Relaxed point defects in Ca3Mg2Cu2P4 (P-3m1)

Each is one defect in a periodic cell, named by the atoms that it adds and removes. Nearby atoms may have rearranged, and its site needn't be the most stable one. Unless it was free, the lattice is the bulk crystal's, which may come from another functional.

One interstitial Cl atom (Ca21ClCu14Mg14P28, atomic moments summing to 0.6 μB), loosely relaxed in r2SCAN:
78
Lattice="8.2085 7.1088 0 -2.0521 10.6631 0 0 0 14.8267" pbc="T T T"
Ca 4.097 7.09 0.043
Ca -0.01 7.156 0.028
Ca 6.215 10.634 0.022
Ca 4.057 14.167 0.022
Ca 2.043 3.709 0.068
Ca 7.966 6.973 0.077
Ca 2.288 10.552 0.097
Cu 0.003 4.745 2.013
Cu 4.112 4.717 2.028
P 2.053 5.921 1.99
P 6.137 5.901 2.006
Cu 2.062 8.271 2.032
Cu 6.162 8.278 2.038
P 4.127 9.453 2.007
Cu 4.154 11.83 2.025
P 6.162 13.023 1.951
Cu 6.158 15.367 2.017
P -0.041 2.392 2.082
P -0.002 9.4 2.116
Cu 0.017 11.829 2.093
P 2.108 13.038 2.086
Ca 2.05 3.516 3.929
Ca -0.003 7.087 3.939
Ca 4.106 7.091 3.926
Ca -2.028 10.655 3.935
Ca 2.039 10.664 3.936
Ca 6.167 10.659 3.935
Ca 4.112 14.2 3.931
P -0.002 4.736 5.699
P 4.097 4.73 5.683
P 2.057 8.287 5.683
P 6.159 8.278 5.684
P -0.001 11.84 5.729
P 4.111 11.836 5.696
P 6.148 15.388 5.696
Mg 0.003 2.361 6.499
Mg 2.05 5.922 6.473
Mg 6.146 5.911 6.474
Mg -0.006 9.473 6.494
Mg 4.11 9.466 6.472
Mg 2.048 13.019 6.497
Mg 6.153 13.025 6.492
Mg -0.008 4.748 8.331
Mg 4.096 4.732 8.316
Mg 2.055 8.295 8.314
Mg 6.159 8.281 8.319
Mg 4.118 11.841 8.33
Mg 6.147 15.384 8.328
Mg -0.001 11.842 8.441
P -0.033 2.386 9.128
P 2.051 5.947 9.126
P 6.13 5.906 9.129
P -0.006 9.434 9.118
P 4.124 9.46 9.125
P 2.084 13.042 9.127
P 6.154 13.029 9.165
Ca 2.043 3.678 10.836
Ca 8.111 7.045 10.84
Ca 2.145 10.599 10.84
Ca -0.014 7.107 10.931
Ca 4.094 7.106 10.931
Ca 6.148 10.673 10.922
Ca 4.11 14.21 10.925
P 0.001 11.863 12.018
Cu 0.014 2.363 12.676
Cu -0.012 9.516 12.697
Cu 2.01 13.017 12.667
P 0.008 4.737 12.889
P 4.071 4.727 12.901
Cu 6.101 5.892 12.858
Cu 2.028 5.966 12.878
P 2.058 8.323 12.895
P 6.174 8.265 12.88
Cu 4.138 9.465 12.863
P 4.102 11.837 12.89
Cu 6.147 13.04 12.903
P 6.15 15.415 12.897
Cl -0.011 11.734 14.617

One interstitial S atom (Ca21Cu14Mg14P28S, charge -2), loosely relaxed in r2SCAN:
78
Lattice="8.2085 7.1088 0 -2.0521 10.6631 0 0 0 14.8267" pbc="T T T"
P 0.002 2.378 1.902
Cu 0.011 4.731 1.897
Cu 4.116 4.734 1.894
P 2.052 5.925 1.92
P 6.149 5.926 1.9
Cu 2.059 8.284 1.903
P 0.005 9.473 1.904
P 4.091 9.49 1.866
Cu 4.113 11.84 1.873
P 2.066 13.042 1.86
P 6.156 13.016 1.863
Cu 6.158 8.295 1.975
Cu 0.024 11.842 1.984
Cu 6.164 15.381 1.993
Ca 2.088 3.601 3.84
Ca 0.029 7.057 3.845
Ca 4.059 7.107 3.844
Ca 8.206 7.111 3.819
Ca 2.115 10.651 3.839
Ca 6.139 10.714 3.843
Ca 4.063 14.169 3.836
P 6.035 8.361 5.39
P 0.124 11.918 5.361
P 6.151 15.264 5.35
P 0.014 4.689 5.693
P 4.138 4.775 5.693
P 1.999 8.308 5.694
P 4.107 11.851 5.675
Mg 0.009 2.235 6.318
Mg 6.269 5.984 6.328
Mg -0.121 9.544 6.289
Mg 2.049 5.924 6.49
Mg 4.114 9.457 6.459
Mg 2.021 13.029 6.454
Mg 6.168 13.067 6.453
S -2.033 10.654 7.384
Mg -0.013 4.71 8.338
Mg 4.129 4.742 8.337
Mg 2.027 8.325 8.343
Mg 4.106 11.852 8.306
Mg 6.276 8.229 8.461
Mg -0.11 11.77 8.482
Mg 6.165 15.543 8.49
P 2.047 5.925 9.121
P 4.153 9.467 9.101
P 2.015 12.998 9.1
P 6.143 13.086 9.1
P 0 2.503 9.42
P 6.035 5.86 9.406
P 0.118 9.413 9.453
Ca 6.128 10.71 10.946
Ca 2.084 3.599 10.955
Ca 0.015 7.049 10.96
Ca 4.048 7.123 10.95
Ca 8.197 7.115 10.983
Ca 2.107 10.671 10.958
Ca 4.069 14.18 10.951
Cu -0.008 2.391 12.816
Cu 6.131 5.932 12.824
Cu -0.001 9.478 12.806
P 4.092 4.731 12.929
P 0 4.753 12.931
Cu 2.045 5.93 12.923
P 2.068 8.281 12.933
P 6.152 8.299 12.895
Cu 4.099 9.488 12.894
P 0.007 11.849 12.896
P 4.105 11.849 12.877
Cu 2.04 13.04 12.901
Cu 6.144 13.042 12.898
P 6.151 15.395 12.895
Ca 2.037 3.524 14.817
Ca -0.02 7.139 14.817
Ca 4.135 7.115 14.816
Ca 6.174 10.638 14.806
Ca -2.047 10.661 14.815
Ca 2.016 10.657 14.806
Ca 4.122 14.248 14.808

One interstitial S atom (Ca21Cu14Mg14P28S), relaxed in r2SCAN:
78
Lattice="8.2085 7.1088 0 -2.0521 10.6631 0 0 0 14.8267" pbc="T T T"
Ca 4.085 7.087 0.041
Ca 6.207 10.65 0.02
Ca 4.075 14.182 0.02
Ca 7.847 6.978 0.093
Ca -0.007 7.124 0.056
Ca 2.406 10.556 0.104
Cu 0.013 11.784 1.883
P -0.027 2.365 2.017
Cu 0.016 4.717 1.974
Cu 4.093 4.694 1.988
P 2.052 5.892 1.954
P 6.113 5.886 2.044
Cu 2.062 8.255 2.022
P 4.137 9.445 2.047
Cu 4.162 11.829 2.042
P 2.089 13.014 2.015
P 6.165 13.018 1.961
Cu 6.158 15.365 2.017
Cu 6.152 8.269 2.066
P -0.004 9.41 2.117
Ca 2.051 3.498 3.881
Ca 0.001 7.082 3.927
Ca 4.094 7.077 3.929
Ca -2.012 10.661 3.912
Ca 2.021 10.668 3.911
Ca 6.182 10.661 3.931
Ca 4.098 14.204 3.925
P 0.002 4.737 5.697
P 4.095 4.731 5.694
P 2.055 8.293 5.686
P 6.162 8.287 5.694
P 4.102 11.844 5.698
P -0.001 11.852 5.721
P 6.148 15.396 5.694
Mg 0 2.371 6.498
Mg 2.049 5.926 6.479
Mg 6.15 5.921 6.48
Mg -0.006 9.476 6.482
Mg 4.108 9.476 6.476
Mg 2.048 13.031 6.498
Mg 6.151 13.031 6.491
Mg 4.103 4.748 8.33
Mg -0.005 4.757 8.335
Mg 2.052 8.313 8.318
Mg 6.162 8.3 8.339
Mg 4.104 11.858 8.342
Mg 6.156 15.403 8.328
Mg 0.001 11.859 8.37
P 6.149 5.929 9.142
P 2.049 5.962 9.124
P -0.004 9.475 9.124
P 4.11 9.483 9.139
P -0.006 2.39 9.158
P 2.056 13.05 9.16
P 6.156 13.044 9.151
Ca 2.04 3.723 10.863
Ca 4.089 7.117 10.925
Ca 2.076 10.623 10.887
Ca 6.139 10.703 10.912
Ca 4.128 14.237 10.913
Ca 6.129 17.735 10.889
Ca -0.008 7.154 10.958
P 0.006 12.022 12.352
Cu -0.047 2.429 12.711
Cu 2.082 13.09 12.693
Cu 6.105 5.932 12.835
Cu 4.136 9.483 12.833
P -0.011 4.773 12.89
P 4.096 4.761 12.891
Cu 2.033 5.949 12.899
P 2.081 8.304 12.88
P 6.161 8.298 12.869
P 4.11 11.855 12.858
Cu 6.141 13.059 12.886
P 6.124 15.413 12.88
Cu -0.006 9.405 12.965
S -0.006 11.277 14.366
Ca 2.05 3.493 14.815

One interstitial S atom (Ca21Cu14Mg14P28S, charge -1, atomic moments summing to 0.4 μB), relaxed in r2SCAN:
78
Lattice="8.2085 7.1088 0 -2.0521 10.6631 0 0 0 14.8267" pbc="T T T"
Ca 2.045 3.585 0.041
Ca 4.093 7.089 0.043
Ca -0.004 7.163 0.033
Ca 6.212 10.638 0.017
Ca 4.065 14.175 0.019
Ca 7.962 6.989 0.104
Ca 2.315 10.55 0.123
Cu 0.013 11.781 1.915
Cu 0.011 4.727 1.989
Cu 4.104 4.699 2.005
P 2.053 5.902 1.976
P 6.129 5.892 2.025
Cu 2.062 8.255 2.035
P 4.132 9.444 2.037
Cu 4.154 11.823 2.033
P 6.163 13.016 1.959
Cu 6.16 15.358 2.019
P -0.031 2.374 2.058
Cu 6.16 8.269 2.052
P -0.003 9.401 2.139
P 2.094 13.021 2.067
Ca 2.049 3.487 3.893
Ca -0.002 7.079 3.927
Ca 4.101 7.079 3.918
Ca -2.007 10.661 3.914
Ca 2.016 10.67 3.917
Ca 6.176 10.656 3.925
Ca 4.104 14.198 3.92
P -0.001 4.737 5.697
P 4.093 4.728 5.681
P 2.057 8.288 5.679
P 6.16 8.277 5.682
P -0.002 11.845 5.735
P 4.111 11.837 5.692
P 6.144 15.387 5.693
Mg -0.001 2.366 6.506
Mg 2.048 5.922 6.477
Mg 6.145 5.911 6.476
Mg -0.009 9.473 6.493
Mg 4.109 9.468 6.472
Mg 2.05 13.021 6.503
Mg 6.153 13.026 6.495
Mg 4.1 4.74 8.32
Mg -0.01 4.758 8.34
Mg 2.053 8.299 8.312
Mg 6.155 8.287 8.323
Mg 4.121 11.847 8.334
Mg 6.146 15.388 8.329
Mg -0.001 11.854 8.448
P -0.041 2.395 9.12
P 6.135 5.915 9.131
P 2.05 5.953 9.124
P -0.007 9.439 9.097
P 4.113 9.468 9.124
P 2.092 13.05 9.115
P 6.156 13.038 9.171
Ca 2.044 3.678 10.849
Ca 4.094 7.11 10.946
Ca 8.155 7.062 10.857
Ca 2.096 10.618 10.854
Ca 6.155 10.676 10.935
Ca 4.097 14.214 10.939
Ca -0.007 7.174 10.981
P -0.008 11.913 12.038
Cu -0.001 2.374 12.707
Cu 2.022 13.025 12.718
P 0.005 4.747 12.901
P 4.074 4.732 12.907
Cu 6.108 5.905 12.865
Cu 2.028 5.965 12.894
P 2.059 8.327 12.906
P 6.167 8.271 12.875
Cu 4.132 9.475 12.856
Cu -0.008 9.619 12.905
P 4.102 11.843 12.887
Cu 6.151 13.054 12.905
P 6.148 15.428 12.912
S 0.015 11.583 14.387

One interstitial C atom (CCa21Cu14Mg14P28, charge +4), loosely relaxed in r2SCAN:
78
Lattice="8.2085 7.1088 0 -2.0521 10.6631 0 0 0 14.8267" pbc="T T T"
Ca 2.11 3.666 0.016
Ca 2.041 10.682 0.004
Ca 6.157 10.693 0.031
Ca 4.078 14.205 0.013
P -0.235 1.706 1.928
C 0.44 3.189 1.891
P 4.11 9.498 1.946
P 2.026 13.039 1.941
P 6.158 13.071 1.948
Cu 4.084 4.757 1.985
Cu 0.026 5.013 1.98
P 6.13 5.839 1.954
P 2.109 6.071 1.966
Cu 5.906 8.137 2.016
Cu 2.049 8.38 1.987
P 0.001 9.481 1.951
Cu -0.03 11.871 1.98
Cu 4.111 11.864 1.968
Cu 6.148 15.415 1.987
Ca 2.095 3.631 3.953
Ca 4.055 7.093 4
Ca 0.013 7.158 3.982
Ca 2.05 10.678 3.97
Ca 6.136 10.695 3.961
Ca 4.089 14.205 3.963
Ca 6.147 17.583 4.08
P 6.161 8.281 5.649
P -0.017 11.84 5.642
P 0 4.734 5.653
P 4.099 4.734 5.697
P 2.047 8.301 5.701
P 4.101 11.839 5.676
P 6.149 15.359 5.735
Mg -0.003 2.366 6.469
Mg 2.042 5.925 6.504
Mg 6.144 5.908 6.514
Mg 0 9.473 6.518
Mg 4.109 9.471 6.49
Mg 2.037 13.021 6.488
Mg 6.155 12.998 6.507
Mg 0.003 4.725 8.326
Mg 4.096 4.73 8.34
Mg 2.054 8.292 8.34
Mg 6.161 8.287 8.325
Mg -0.007 11.844 8.322
Mg 4.099 11.838 8.329
Mg 6.156 15.384 8.358
P -0.002 2.361 9.133
P 4.112 9.471 9.144
P 2.044 13.02 9.141
P 2.045 5.915 9.153
P 6.152 5.919 9.155
P -0.002 9.479 9.16
P 6.156 13.007 9.152
Ca -0.004 7.089 10.839
Ca 4.099 7.109 10.84
Ca 8.203 7.114 10.84
Ca 2.062 10.66 10.844
Ca 4.097 14.189 10.836
Ca 2.04 3.533 10.851
Ca 6.163 10.643 10.855
Cu 2.056 5.909 12.815
Cu 6.147 5.877 12.8
Cu 0.021 9.455 12.796
Cu 2.059 13.005 12.842
Cu 6.17 12.996 12.842
P 6.144 15.377 12.824
Cu 0.016 2.335 12.897
P -0.007 4.742 12.902
P 4.091 4.751 12.853
P 2.05 8.315 12.855
P 6.158 8.303 12.907
Cu 4.126 9.456 12.853
P -0.017 11.865 12.905
P 4.097 11.856 12.878
Ca 6.143 17.544 14.717
Ca 4.068 7.098 14.811
Ca 0.022 7.171 14.817

One interstitial C atom (CCa21Cu14Mg14P28, charge -2), loosely relaxed in r2SCAN:
78
Lattice="8.2085 7.1088 0 -2.0521 10.6631 0 0 0 14.8267" pbc="T T T"
Ca 4.18 7.121 0.007
Ca 8.18 7.12 0.026
Ca 6.172 10.587 0.023
P 6.166 5.867 1.828
P 4.091 9.479 1.83
P 0.065 2.364 1.865
Cu 0.023 4.707 1.911
Cu 4.125 4.68 1.887
P 2.027 5.886 1.859
Cu 2.053 8.274 1.886
P 0.014 9.456 1.941
Cu 0.05 11.815 1.942
Cu 4.122 11.836 1.935
P 6.17 13.021 1.931
Cu 6.174 15.377 1.935
P 2.073 13.006 1.957
Cu 6.19 8.27 2.165
Ca 3.874 6.931 3.75
Ca 6.189 10.743 3.842
Ca 2.066 3.509 3.9
Ca 0.006 7.102 3.905
Ca -1.96 10.633 3.87
Ca 2.132 10.611 3.916
Ca 4.119 14.248 3.907
P 5.93 8.167 4.708
P 0.034 4.706 5.705
P 4.157 4.746 5.729
P 2.096 8.283 5.724
P 4.149 11.783 5.708
P 0.026 11.858 5.713
P 6.14 15.426 5.706
Mg 6.166 6.219 6.399
Mg 4.398 9.294 6.405
Mg 2.077 5.905 6.517
C 6.366 8.365 6.461
Mg 0.019 9.468 6.503
Mg 2.104 13.016 6.5
Mg 6.176 13.029 6.493
Mg -0.06 2.305 6.572
Mg 2.132 8.318 8.346
Mg 4.147 11.758 8.341
Mg 6.12 15.431 8.344
Mg 0.036 4.712 8.377
Mg 4.195 4.752 8.355
Mg 0.025 11.857 8.376
Mg 6.233 8.291 8.503
P 0.023 9.464 9.15
P 6.183 13.026 9.141
P 2.094 5.922 9.156
P 2.107 13.018 9.152
P 0.089 2.395 9.316
P 6.183 5.898 9.319
P 4.128 9.462 9.296
Ca 0.026 7.101 10.929
Ca 2.114 3.567 10.962
Ca 4.114 7.09 10.975
Ca -2.008 10.643 10.977
Ca 2.066 10.654 10.953
Ca 6.185 10.673 10.972
Ca 4.136 14.183 10.954
Cu 0.021 2.369 12.864
P 0.027 4.732 12.894
P 4.125 4.72 12.903
Cu 2.065 5.925 12.906
Cu 6.177 5.913 12.857
P 2.067 8.275 12.894
P 6.187 8.282 12.891
Cu 0.01 9.47 12.893
Cu 4.116 9.476 12.86
P 0.033 11.825 12.894
P 4.133 11.84 12.891
Cu 2.071 13.022 12.883
Cu 6.18 13.018 12.893
P 6.191 15.378 12.893
Ca 2.069 3.519 14.807
Ca 0.002 7.092 14.819
Ca 2.077 10.649 14.814
Ca 4.133 14.199 14.811

One interstitial C atom (CCa21Cu14Mg14P28, charge -1, atomic moments summing to 0.5 μB), loosely relaxed in r2SCAN:
78
Lattice="8.2085 7.1088 0 -2.0521 10.6631 0 0 0 14.8267" pbc="T T T"
Ca 4.174 7.12 0.002
Ca 8.188 7.119 0.021
Ca 6.173 10.592 0.01
P 0.057 2.36 1.893
Cu 0.026 4.709 1.902
Cu 4.124 4.686 1.894
P 2.032 5.887 1.877
P 6.169 5.867 1.852
Cu 2.055 8.276 1.883
P 0.02 9.456 1.935
P 4.101 9.474 1.853
Cu 0.053 11.819 1.934
Cu 4.117 11.84 1.914
P 2.074 13.01 1.946
P 6.172 13.033 1.911
Cu 6.179 15.379 1.925
Cu 6.197 8.256 2.175
Ca 3.885 6.961 3.743
Ca -1.924 10.612 3.849
Ca 6.167 10.815 3.787
Ca 2.062 3.513 3.891
Ca 0.014 7.097 3.893
Ca 2.133 10.611 3.906
Ca 4.122 14.238 3.894
P 5.959 8.261 4.756
P 0.01 4.676 5.707
P 4.171 4.765 5.711
P 2.1 8.268 5.718
P 4.151 11.785 5.71
P 0.029 11.85 5.705
P 6.158 15.422 5.698
Mg 4.353 9.312 6.428
Mg 2.066 5.891 6.51
Mg 6.21 6.136 6.501
C 6.333 8.313 6.469
Mg 0.035 9.466 6.505
Mg 2.106 13.028 6.496
Mg 6.174 13.029 6.502
Mg -0.047 2.263 6.572
Mg 0.032 4.71 8.374
Mg 4.169 4.744 8.355
Mg 2.122 8.305 8.353
Mg 4.138 11.774 8.35
Mg 0.035 11.851 8.377
Mg 6.157 15.408 8.358
Mg 6.211 8.314 8.542
P 6.182 13.02 9.149
P 2.088 5.917 9.155
P 6.185 5.905 9.246
P 0.028 9.465 9.154
P 2.101 13.024 9.153
P 0.079 2.387 9.287
P 4.116 9.47 9.287
Ca 0.028 7.099 10.94
Ca 2.104 3.564 10.964
Ca 4.111 7.09 10.977
Ca -2.011 10.642 10.976
Ca 2.063 10.657 10.96
Ca 6.181 10.677 10.981
Ca 4.133 14.194 10.952
Cu 0.02 2.367 12.867
P 0.025 4.729 12.898
P 4.126 4.724 12.895
Cu 2.066 5.924 12.902
Cu 6.176 5.915 12.875
P 2.068 8.276 12.899
P 6.185 8.28 12.891
Cu 0.009 9.472 12.891
Cu 4.115 9.477 12.857
P 0.029 11.828 12.896
P 4.131 11.841 12.895
Cu 2.069 13.025 12.88
Cu 6.175 13.023 12.892
P 6.186 15.384 12.886
Ca 2.072 3.521 14.806
Ca 0.007 7.094 14.808
Ca 2.079 10.649 14.807
Ca 4.128 14.203 14.805

One interstitial C atom (CCa48Cu32Mg32P64), relaxed in r2SCAN:
177
Lattice="0 0 14.8267 16.417 0 0 8.2085 14.2175 0" pbc="T T T"
Ca 8.205 0.024 -0.001
Ca 6.131 3.568 0.001
Ca 10.281 3.568 0.001
Ca 8.206 7.104 -0.001
Ca 14.494 3.575 0.064
Ca 18.337 3.573 0.063
Cu 2.148 1.02 1.948
Cu 14.261 1.022 1.947
P 16.411 1.737 1.919
P 4.054 2.37 1.943
P 8.203 2.376 1.944
P 12.35 2.364 1.943
Cu 16.418 5.193 1.941
P 6.144 5.924 1.945
P 10.27 5.924 1.944
P 14.319 6.101 1.941
P 18.513 6.104 1.941
P 8.205 9.457 1.942
P 12.294 9.514 1.944
P 16.414 9.538 1.949
P 20.535 9.514 1.944
Cu 12.324 11.851 1.95
Cu 20.512 11.854 1.949
P 10.265 12.944 1.942
P 22.568 12.946 1.942
P 14.352 13.05 1.943
P 18.476 13.048 1.943
Cu 6.136 1.202 1.952
Cu 10.274 1.199 1.951
C 16.419 3.42 1.959
Cu 8.21 4.743 1.953
Cu 4.055 4.762 1.954
Cu 12.363 4.76 1.954
Cu 6.15 8.293 1.951
Cu 10.266 8.292 1.95
Cu 14.342 8.404 1.954
Cu 18.493 8.41 1.953
Cu 8.209 11.812 1.951
Cu 16.417 11.891 1.953
Ca 14.496 3.58 3.823
Ca 18.339 3.58 3.826
Ca 8.206 0.022 3.885
Ca 6.134 3.568 3.886
Ca 10.28 3.569 3.886
Ca 8.207 7.105 3.885
Ca 12.319 7.131 3.894
Ca 20.514 7.131 3.896
Ca 16.415 7.207 3.931
Ca 6.149 10.639 3.902
Ca 10.265 10.639 3.9
Ca 14.36 10.697 3.898
Ca 18.469 10.698 3.9
Ca 12.316 14.213 3.914
Ca 20.512 14.214 3.916
Ca 8.206 14.053 4.019
P 2.038 1.177 5.68
P 6.151 1.196 5.675
P 10.262 1.196 5.675
P 14.374 1.177 5.681
P 4.081 4.743 5.659
P 8.207 4.744 5.672
P 12.333 4.743 5.658
P 16.416 4.755 5.715
P 6.152 8.286 5.687
P 10.262 8.287 5.686
P 14.361 8.321 5.701
P 18.471 8.321 5.701
P 8.206 11.799 5.732
P 12.308 11.855 5.693
P 16.415 11.87 5.685
P 20.523 11.855 5.693
Mg 4.083 2.378 6.462
Mg 8.206 2.379 6.476
Mg 12.331 2.38 6.462
Mg 16.415 2.378 6.495
Mg 6.143 5.913 6.475
Mg 10.273 5.913 6.474
Mg 14.365 5.938 6.483
Mg 18.467 5.938 6.483
Mg 8.207 9.441 6.509
Mg 12.307 9.488 6.497
Mg 16.416 9.506 6.503
Mg 20.526 9.488 6.498
Mg 10.261 13.026 6.512
Mg 14.361 13.047 6.49
Mg 18.469 13.048 6.49
Mg 22.57 13.026 6.514
Mg 2.044 1.187 8.349
Mg 6.148 1.204 8.341
Mg 10.262 1.205 8.341
Mg 14.366 1.188 8.35
Mg 4.095 4.741 8.336
Mg 8.206 4.745 8.343
Mg 12.317 4.742 8.335
Mg 16.414 4.753 8.355
Mg 6.146 8.283 8.355
Mg 10.266 8.283 8.354
Mg 14.366 8.302 8.357
Mg 18.463 8.302 8.357
Mg 8.204 11.829 8.375
Mg 12.315 11.854 8.361
Mg 16.413 11.869 8.356
Mg 20.512 11.854 8.361
P 4.094 2.377 9.142
P 8.206 2.378 9.149
P 12.317 2.378 9.142
P 6.15 5.918 9.148
P 10.262 5.919 9.148
P 16.414 2.379 9.155
P 14.358 5.933 9.154
P 18.472 5.932 9.154
P 8.206 9.457 9.163
P 12.311 9.482 9.156
P 16.415 9.498 9.159
P 20.518 9.481 9.156
P 10.257 13.032 9.162
P 22.57 13.033 9.162
P 14.361 13.052 9.153
P 18.467 13.052 9.153
Ca 4.104 0.025 10.936
Ca 8.205 0.022 10.94
Ca 12.306 0.026 10.936
Ca 16.414 0.012 10.92
Ca 6.14 3.557 10.948
Ca 10.271 3.559 10.948
Ca 14.358 3.565 10.948
Ca 18.469 3.564 10.948
Ca 8.206 7.09 10.942
Ca 12.316 7.102 10.945
Ca 16.415 7.111 10.938
Ca 20.512 7.101 10.945
Ca 6.147 10.647 10.929
Ca 10.265 10.647 10.93
Ca 14.363 10.678 10.936
Ca 18.466 10.677 10.936
Cu 16.414 9.51 12.85
P 8.207 11.814 12.829
Cu 10.27 13.018 12.822
Cu 22.553 13.018 12.82
P 2.045 1.182 12.871
P 6.149 1.203 12.886
P 10.265 1.203 12.886
P 14.366 1.181 12.868
Cu 4.075 2.385 12.906
Cu 8.205 2.384 12.884
Cu 12.332 2.387 12.905
Cu 16.411 2.36 12.861
P 4.089 4.747 12.898
P 8.207 4.747 12.889
P 12.325 4.748 12.899
P 16.415 4.748 12.854
Cu 6.144 5.922 12.88
Cu 10.263 5.925 12.882
Cu 14.367 5.936 12.888
Cu 18.459 5.935 12.888
P 6.152 8.292 12.878
P 10.262 8.293 12.879
P 14.365 8.314 12.861
P 18.466 8.314 12.862
Cu 8.203 9.458 12.851
Cu 12.312 9.486 12.857
Cu 20.513 9.485 12.857
P 12.318 11.853 12.866
P 16.416 11.873 12.877
P 20.513 11.851 12.866
Cu 14.363 13.053 12.864
Cu 18.463 13.053 12.863
Ca 8.204 14.043 14.683
Ca 12.316 7.131 14.819
Ca 20.516 7.13 14.817
Ca 16.414 7.212 14.788
Ca 6.148 10.641 14.807
Ca 10.266 10.642 14.808
Ca 14.364 10.692 14.814
Ca 18.464 10.694 14.813
Ca 12.314 14.211 14.797
Ca 20.514 14.212 14.794

One interstitial C atom (CCa48Cu32Mg32P64, charge +1, atomic moments summing to 0.4 μB), loosely relaxed in r2SCAN:
177
Lattice="0 0 14.8267 16.417 0 0 8.2085 14.2175 0" pbc="T T T"
Ca 6.14 3.571 0.001
Ca 10.274 3.573 0
Ca 14.446 3.594 0.07
Ca 18.385 3.588 0.069
Cu 2.159 1.012 1.944
Cu 14.256 1.017 1.945
P 16.418 1.752 1.927
P 4.062 2.364 1.943
P 8.205 2.377 1.942
P 12.35 2.367 1.944
P 6.142 5.925 1.944
P 10.265 5.925 1.944
P 14.314 6.106 1.94
P 18.514 6.106 1.939
P 8.205 9.46 1.944
P 12.292 9.512 1.945
P 16.414 9.539 1.947
P 20.539 9.512 1.944
P 10.276 12.938 1.943
P 22.558 12.938 1.942
P 14.355 13.048 1.945
P 18.472 13.05 1.945
Cu 6.141 1.207 1.952
Cu 10.272 1.209 1.951
C 16.413 3.41 1.972
Cu 4.065 4.771 1.956
Cu 8.206 4.753 1.953
Cu 12.345 4.773 1.956
Cu 16.411 5.211 1.953
Cu 6.154 8.301 1.952
Cu 10.259 8.302 1.953
Cu 14.335 8.418 1.954
Cu 18.494 8.42 1.953
Cu 8.208 11.816 1.952
Cu 12.326 11.85 1.952
Cu 16.415 11.899 1.954
Cu 20.505 11.855 1.951
Ca 14.445 3.594 3.826
Ca 18.384 3.59 3.827
Ca 8.206 0.03 3.896
Ca 6.141 3.568 3.891
Ca 10.272 3.569 3.891
Ca 8.206 7.113 3.895
Ca 12.312 7.143 3.902
Ca 20.518 7.142 3.904
Ca 16.414 7.242 3.94
Ca 6.151 10.647 3.911
Ca 10.262 10.647 3.911
Ca 14.36 10.704 3.91
Ca 18.468 10.704 3.911
Ca 12.323 14.209 3.921
Ca 20.505 14.212 3.922
Ca 8.206 14.051 4.004
P 2.031 1.181 5.661
P 6.147 1.203 5.678
P 10.264 1.203 5.679
P 14.381 1.181 5.66
P 4.084 4.747 5.654
P 8.206 4.746 5.673
P 12.328 4.747 5.654
P 16.415 4.767 5.676
P 6.151 8.294 5.688
P 10.262 8.293 5.688
P 14.363 8.328 5.701
P 18.467 8.328 5.701
P 8.206 11.809 5.731
P 12.309 11.858 5.697
P 16.414 11.88 5.688
P 20.519 11.858 5.695
Mg 4.077 2.382 6.458
Mg 8.206 2.381 6.479
Mg 12.335 2.382 6.458
Mg 16.415 2.39 6.47
Mg 6.144 5.92 6.474
Mg 10.27 5.92 6.475
Mg 14.364 5.945 6.472
Mg 18.466 5.945 6.473
Mg 8.207 9.448 6.508
Mg 12.305 9.492 6.5
Mg 16.415 9.517 6.507
Mg 20.525 9.492 6.499
Mg 10.259 13.033 6.505
Mg 22.57 13.033 6.504
Mg 14.36 13.054 6.495
Mg 18.468 13.054 6.495
Mg 2.045 1.196 8.339
Mg 6.148 1.211 8.342
Mg 10.266 1.21 8.342
Mg 14.369 1.195 8.339
Mg 4.089 4.748 8.333
Mg 8.207 4.75 8.342
Mg 12.324 4.748 8.333
Mg 16.415 4.751 8.338
Mg 6.148 8.287 8.354
Mg 10.266 8.287 8.355
Mg 14.365 8.309 8.356
Mg 18.466 8.31 8.356
Mg 8.207 11.835 8.37
Mg 12.314 11.862 8.361
Mg 16.415 11.875 8.359
Mg 20.516 11.862 8.36
P 4.093 2.385 9.139
P 8.207 2.384 9.147
P 12.321 2.385 9.139
P 16.415 2.38 9.142
P 6.147 5.919 9.146
P 10.267 5.92 9.147
P 14.369 5.937 9.147
P 18.463 5.938 9.146
P 8.207 9.463 9.16
P 12.308 9.489 9.157
P 16.415 9.5 9.16
P 20.524 9.49 9.156
P 10.256 13.045 9.155
P 22.575 13.043 9.155
P 14.361 13.058 9.155
P 18.469 13.057 9.155
Ca 4.102 0.03 10.925
Ca 8.207 0.031 10.927
Ca 12.313 0.031 10.924
Ca 16.415 0.016 10.917
Ca 6.143 3.562 10.935
Ca 10.272 3.563 10.935
Ca 14.369 3.567 10.941
Ca 18.462 3.567 10.941
Ca 8.207 7.096 10.93
Ca 12.321 7.108 10.934
Ca 16.416 7.116 10.933
Ca 20.51 7.109 10.933
Ca 6.154 10.659 10.92
Ca 10.26 10.659 10.92
Ca 14.359 10.683 10.924
Ca 18.471 10.683 10.924
Cu 8.206 9.462 12.846
Cu 16.415 9.517 12.839
P 8.208 11.824 12.828
Cu 10.273 13.021 12.828
Cu 22.557 13.021 12.828
P 2.044 1.191 12.892
P 6.15 1.211 12.88
P 10.265 1.211 12.88
P 14.372 1.191 12.893
Cu 4.08 2.384 12.9
Cu 8.207 2.386 12.876
Cu 12.333 2.385 12.901
Cu 16.415 2.362 12.891
P 4.086 4.754 12.904
P 8.208 4.754 12.885
P 12.328 4.754 12.905
P 16.417 4.751 12.891
Cu 6.145 5.924 12.876
Cu 10.267 5.926 12.877
Cu 14.373 5.939 12.891
Cu 18.459 5.939 12.892
P 6.152 8.299 12.872
P 10.263 8.299 12.872
P 14.365 8.323 12.861
P 18.468 8.323 12.861
Cu 12.314 9.49 12.851
Cu 20.517 9.49 12.851
P 12.317 11.862 12.859
P 16.416 11.883 12.871
P 20.516 11.862 12.86
Cu 14.366 13.054 12.852
Cu 18.465 13.054 12.852
Ca 8.206 14.039 14.704
Ca 8.206 0.028 14.822
Ca 8.207 7.112 14.825
Ca 12.308 7.143 14.82
Ca 20.521 7.142 14.818
Ca 16.415 7.238 14.786
Ca 6.152 10.647 14.807
Ca 10.264 10.648 14.807
Ca 14.361 10.704 14.81
Ca 18.468 10.705 14.809
Ca 12.324 14.205 14.797
Ca 20.506 14.209 14.795
